Relaxed structures: Cu10Sn3 with Au on 4 of 20 Cu sites and Zn on 1 of 6 Sn sites

The cell and atoms relaxed within their starting symmetry. The learned potential PET-MAD chose the sites of any additives.

The crystal (Au4Cu16Sn5Zn), relaxed in r2SCAN:
26
Lattice="7.3889 0.0043 0.0056 -3.6906 6.4433 -0.0006 0.0061 0.0026 7.9843" pbc="T T T"
Au -0.012 4.34 0.418
Cu 1.475 2.112 0.458
Cu 4.836 0.293 0.565
Cu 4.732 4.058 0.561
Cu 3.651 2.15 1.835
Sn 2.436 4.52 1.849
Sn -1.058 2.076 1.871
Sn -1.446 6.347 1.875
Cu 4.844 0.127 3.141
Cu 1.332 2.199 3.174
Cu 4.831 4.158 3.152
Cu -0.017 4.309 3.23
Au 0.043 0.044 4.088
Au 3.618 2.13 4.512
Cu -1.038 2.381 4.537
Cu 2.197 4.329 4.495
Cu -1.087 6.165 4.547
Cu 0.084 4.215 5.777
Sn 5.115 0.106 5.882
Zn 1.265 1.948 5.866
Sn 4.807 4.366 5.883
Cu -1.102 2.291 7.101
Cu 2.324 4.186 7.072
Cu -1.112 6.416 7.077
Cu 3.708 2.148 7.235
Au -3.66 6.438 7.778
